Relaxed structures from a DFT study of gaseous AlMe2(CH2tBu); name: dimethyl(neopentyl)aluminium

They can include metastable forms and fragments. An ion may have rearranged or come apart. Learned potentials proposed many of the starting structures.

The neutral form of AlMe2(CH2tBu) (1 Al, 7 C and 17 H atoms, singlet), relaxed in ωB97X-D3(BJ):
25
pbc="F F F"
Al -0.594 -0.64 -1.467
C -0.153 -1.422 -3.206
H 0.868 -1.835 -3.259
H -0.235 -0.656 -4
H -0.859 -2.223 -3.485
C -2.477 -0.247 -1.097
H -2.929 -1.093 -0.547
H -2.644 0.65 -0.48
H -3.058 -0.133 -2.028
C 2.02 0.472 1.88
C 0.699 0.418 1.094
C -0.368 -0.266 1.962
C 0.255 1.852 0.77
C 0.896 -0.372 -0.217
H 2.368 -0.543 2.133
H 1.905 1.036 2.821
H 2.811 0.96 1.286
H -0.503 0.265 2.919
H -1.345 -0.291 1.453
H -0.078 -1.305 2.193
H 1.003 2.362 0.14
H 0.128 2.449 1.689
H -0.707 1.863 0.232
H 1.278 -1.386 0.02
H 1.716 0.087 -0.805

The cation of AlMe2(CH2tBu) (1 Al, 7 C and 17 H atoms, charge +1, doublet), relaxed in ωB97X-D3(BJ):
25
pbc="F F F"
Al -0.723 -0.504 -1.356
C 0.22 -0.238 -3.008
H 0.108 -1.13 -3.648
H 1.296 -0.041 -2.887
H -0.223 0.612 -3.556
C -2.51 -0.892 -0.748
H -2.547 -1.6 0.093
H -3.046 0.024 -0.45
H -3.061 -1.34 -1.594
C 2.002 0.423 1.624
C 0.593 0.226 0.99
C -0.479 0.167 2.085
C 0.326 1.414 0.038
C 0.696 -1.083 0.24
H 2.255 -0.416 2.287
H 1.984 1.346 2.225
H 2.784 0.519 0.856
H -0.483 1.104 2.661
H -1.487 0.026 1.667
H -0.278 -0.658 2.784
H 1.058 1.484 -0.78
H 0.353 2.362 0.593
H -0.713 1.413 -0.378
H 0.339 -2.002 0.722
H 1.535 -1.217 -0.461

The anion of AlMe2(CH2tBu) (1 Al, 7 C and 17 H atoms, charge -1, doublet), relaxed in ωB97X-D3(BJ):
25
pbc="F F F"
Al 0.892 -1.385 -0.745
C 2.475 -0.35 -1.449
H 2.981 0.278 -0.695
H 2.139 0.324 -2.265
H 3.236 -1.027 -1.878
C 0.237 -2.644 -2.176
H -0.621 -3.257 -1.845
H -0.097 -2.063 -3.061
H 1.025 -3.339 -2.52
C 0.616 1.511 1.095
C -0.702 0.735 0.946
C -0.899 -0.151 2.186
C -1.864 1.745 0.876
C -0.657 -0.143 -0.32
H 1.46 0.817 1.229
H 0.586 2.195 1.964
H 0.821 2.111 0.192
H -0.905 0.449 3.115
H -1.857 -0.697 2.126
H -0.094 -0.901 2.252
H -1.739 2.422 0.013
H -1.926 2.365 1.791
H -2.827 1.22 0.752
H -0.691 0.525 -1.21
H -1.589 -0.741 -0.372

The neutral form of AlMe(CH2tBu) (1 Al, 6 C and 14 H atoms, doublet), relaxed in ωB97X-D3(BJ):
21
pbc="F F F"
Al 0.813 -0.408 1.909
C 0.239 -0.028 3.754
H 0.076 1.058 3.881
H 0.942 -0.362 4.532
H -0.733 -0.52 3.943
C 1.318 0.599 -1.33
C -0.055 0.005 -0.983
C -1.121 0.64 -1.891
C -0.028 -1.511 -1.226
C -0.382 0.287 0.496
H 2.114 0.14 -0.718
H 1.571 0.429 -2.39
H 1.335 1.687 -1.149
H -2.121 0.231 -1.669
H -0.906 0.451 -2.956
H -1.164 1.732 -1.743
H 0.184 -1.744 -2.283
H -0.997 -1.97 -0.967
H 0.753 -1.996 -0.614
H -1.393 -0.099 0.739
H -0.447 1.38 0.667

The cation of AlMe(CH2tBu) (1 Al, 6 C and 14 H atoms, charge +1, singlet), relaxed in ωB97X-D3(BJ):
21
pbc="F F F"
Al -0.604 -0.349 1.451
C -2.19 0.01 2.449
H -2.725 -0.928 2.669
H -1.941 0.49 3.41
H -2.875 0.676 1.899
C -0.656 -0.637 -1.18
C 0.664 -0.046 -0.648
C 1.754 -0.124 -1.722
C 0.413 1.42 -0.243
C 1.047 -0.832 0.64
H -1.515 -0.576 -0.45
H -1.037 -0.091 -2.056
H -0.552 -1.702 -1.438
H 1.466 0.438 -2.624
H 2.699 0.294 -1.342
H 1.937 -1.17 -2.01
H 1.31 1.882 0.193
H 0.066 2.034 -1.088
H -0.407 1.55 0.522
H 1.954 -0.433 1.119
H 1.192 -1.905 0.448

The anion of AlMe(CH2tBu) (1 Al, 6 C and 14 H atoms, charge -1, singlet), relaxed in ωB97X-D3(BJ):
21
pbc="F F F"
Al 0.763 -0.394 2.173
C -0.528 0.435 3.528
H -0.557 1.535 3.377
H -0.263 0.252 4.585
H -1.563 0.067 3.368
C 1.508 0.547 -1.153
C 0.145 -0.121 -0.913
C -0.855 0.41 -1.96
C 0.295 -1.638 -1.102
C -0.329 0.177 0.522
H 2.249 0.175 -0.428
H 1.883 0.351 -2.175
H 1.433 1.641 -1.022
H -1.846 -0.056 -1.82
H -0.521 0.199 -2.995
H -0.981 1.501 -1.857
H 0.642 -1.888 -2.123
H -0.67 -2.148 -0.936
H 1.017 -2.045 -0.375
H -1.336 -0.272 0.672
H -0.488 1.272 0.633
